Relaxed structures from a DFT study of the etch step (*Ge)2(*GeCl)GeCl + HCl(g) → (*Ge)2GeCl2 + *GeHCl (HCl breaking the Ge-Ge dimer bond) on Ge(100)-(2×1), with one Cl on each dimer atom

They can include metastable forms and reference structures, such as a clean host or a free molecule. Learned potentials proposed many of the starting structures, and made any amorphous part.

A slab (Cl9Ge56H17), relaxed in r2SCAN+rVV10 with the first 32 atoms held:
82
Lattice="11.3135 0 0 0 11.3135 0 0 0 27.5" pbc="T T F"
H 3.676 0.848 6.005
H 9.331 0.846 6
H 4.809 1.98 6.005
H 10.467 1.982 6
H 0.846 3.674 6
H 6.505 3.676 6.005
H 1.982 4.811 6
H 7.637 4.809 6.005
H 3.674 6.503 6
H 9.333 6.505 6.005
H 4.811 7.639 6
H 10.465 7.637 6.005
H 0.848 9.333 6.005
H 6.503 9.331 6
H 1.98 10.465 6.005
H 7.639 10.467 6
Ge 2.828 0 6.937
Ge 8.485 0 6.937
Ge 0 2.828 6.937
Ge 5.657 2.828 6.937
Ge 2.828 5.657 6.937
Ge 8.485 5.657 6.937
Ge 0 8.485 6.937
Ge 5.657 8.485 6.937
Ge 1.414 1.414 8.351
Ge 7.071 1.414 8.351
Ge 4.243 4.243 8.351
Ge 9.899 4.243 8.351
Ge 1.414 7.071 8.351
Ge 7.071 7.071 8.351
Ge 4.243 9.899 8.351
Ge 9.899 9.899 8.351
Ge 11.294 0.019 9.757
Ge 2.809 2.848 9.757
Ge 8.505 2.809 9.757
Ge 0.019 5.638 9.757
Ge 5.637 5.676 9.757
Ge 2.847 8.466 9.757
Ge 8.466 8.504 9.757
Ge 5.676 11.294 9.757
Ge 4.242 1.414 11.092
Ge 7.071 4.243 11.092
Ge 9.9 7.072 11.093
Ge 1.414 9.899 11.093
Ge 9.9 1.414 11.242
Ge 1.414 4.243 11.241
Ge 4.242 7.071 11.241
Ge 7.071 9.899 11.242
Ge 2.828 0 12.466
Ge 5.657 2.828 12.464
Ge 8.486 5.657 12.465
Ge 0 8.485 12.468
Ge 8.485 -0.001 12.696
Ge 0.001 2.828 12.696
Ge 2.827 5.658 12.694
Ge 5.654 8.486 12.695
Ge 1.478 1.351 14.009
Ge 7.005 1.474 14.006
Ge 4.301 4.176 14.003
Ge 9.838 4.307 14.007
Ge 7.134 7.011 14.006
Ge 1.351 7.135 14.009
Ge 9.962 9.836 14.01
Ge 4.178 9.963 14.008
Ge 6.181 5.128 15.244
Ge 5.136 0.519 15.264
Ge 3.352 2.304 15.262
Ge 7.965 3.347 15.256
Ge 10.793 6.177 15.263
Ge 9.008 7.962 15.264
Ge 2.306 9.006 15.263
Ge 0.522 10.791 15.263
Cl 0 0.005 17.279
Cl 5.66 0.011 17.282
Cl 2.85 2.836 17.283
Cl 8.45 2.851 17.289
Cl 0 5.652 17.281
Cl 5.663 5.657 17.279
Cl 2.833 8.482 17.28
Cl 8.482 8.479 17.282
H 5.7 3.688 18.905
Cl 5.675 2.918 19.933

A slab (Cl9Ge56H17), relaxed in r2SCAN+rVV10 with the first 32 atoms held:
82
Lattice="11.3135 0 0 0 11.3135 0 0 0 27.5" pbc="T T F"
H 3.676 0.848 6.005
H 9.331 0.846 6
H 4.809 1.98 6.005
H 10.467 1.982 6
H 0.846 3.674 6
H 6.505 3.676 6.005
H 1.982 4.811 6
H 7.637 4.809 6.005
H 3.674 6.503 6
H 9.333 6.505 6.005
H 4.811 7.639 6
H 10.465 7.637 6.005
H 0.848 9.333 6.005
H 6.503 9.331 6
H 1.98 10.465 6.005
H 7.639 10.467 6
Ge 2.828 0 6.937
Ge 8.485 0 6.937
Ge 0 2.828 6.937
Ge 5.657 2.828 6.937
Ge 2.828 5.657 6.937
Ge 8.485 5.657 6.937
Ge 0 8.485 6.937
Ge 5.657 8.485 6.937
Ge 1.414 1.414 8.351
Ge 7.071 1.414 8.351
Ge 4.243 4.243 8.351
Ge 9.899 4.243 8.351
Ge 1.414 7.071 8.351
Ge 7.071 7.071 8.351
Ge 4.243 9.899 8.351
Ge 9.899 9.899 8.351
Ge 11.294 0.019 9.757
Ge 2.808 2.848 9.757
Ge 8.504 2.809 9.757
Ge 0.019 5.638 9.757
Ge 5.637 5.676 9.757
Ge 2.848 8.466 9.757
Ge 8.466 8.504 9.757
Ge 5.676 11.294 9.757
Ge 4.242 1.414 11.092
Ge 7.072 4.243 11.093
Ge 9.899 7.071 11.094
Ge 1.414 9.899 11.093
Ge 9.899 1.415 11.242
Ge 1.414 4.243 11.242
Ge 4.242 7.071 11.242
Ge 7.071 9.899 11.242
Ge 2.828 0 12.467
Ge 5.656 2.829 12.465
Ge 8.485 5.656 12.468
Ge 0 8.485 12.468
Ge -0.001 2.83 12.696
Ge 2.827 5.658 12.696
Ge 5.658 8.484 12.695
Ge 8.487 11.312 12.695
Ge 1.474 1.35 14.008
Ge 7.013 1.481 14.004
Ge 4.307 4.183 14.006
Ge 9.837 4.306 14.011
Ge 7.135 7.008 14.009
Ge 1.351 7.134 14.011
Ge 9.963 9.836 14.01
Ge 4.178 9.959 14.008
Ge 5.13 0.53 15.244
Ge 3.348 2.311 15.255
Ge 7.961 3.353 15.262
Ge 6.178 5.137 15.264
Ge 10.791 6.18 15.265
Ge 9.006 7.964 15.263
Ge 2.305 9.008 15.265
Ge 0.521 10.792 15.265
Cl 0.001 0.004 17.282
Cl 5.641 0.013 17.284
Cl 2.865 2.806 17.29
Cl 8.459 2.821 17.284
Cl 5.655 5.643 17.282
Cl 0 5.653 17.282
Cl 2.831 8.491 17.283
Cl 8.478 8.491 17.279
H 5.542 1.961 18.94
Cl 5.637 2.722 19.97
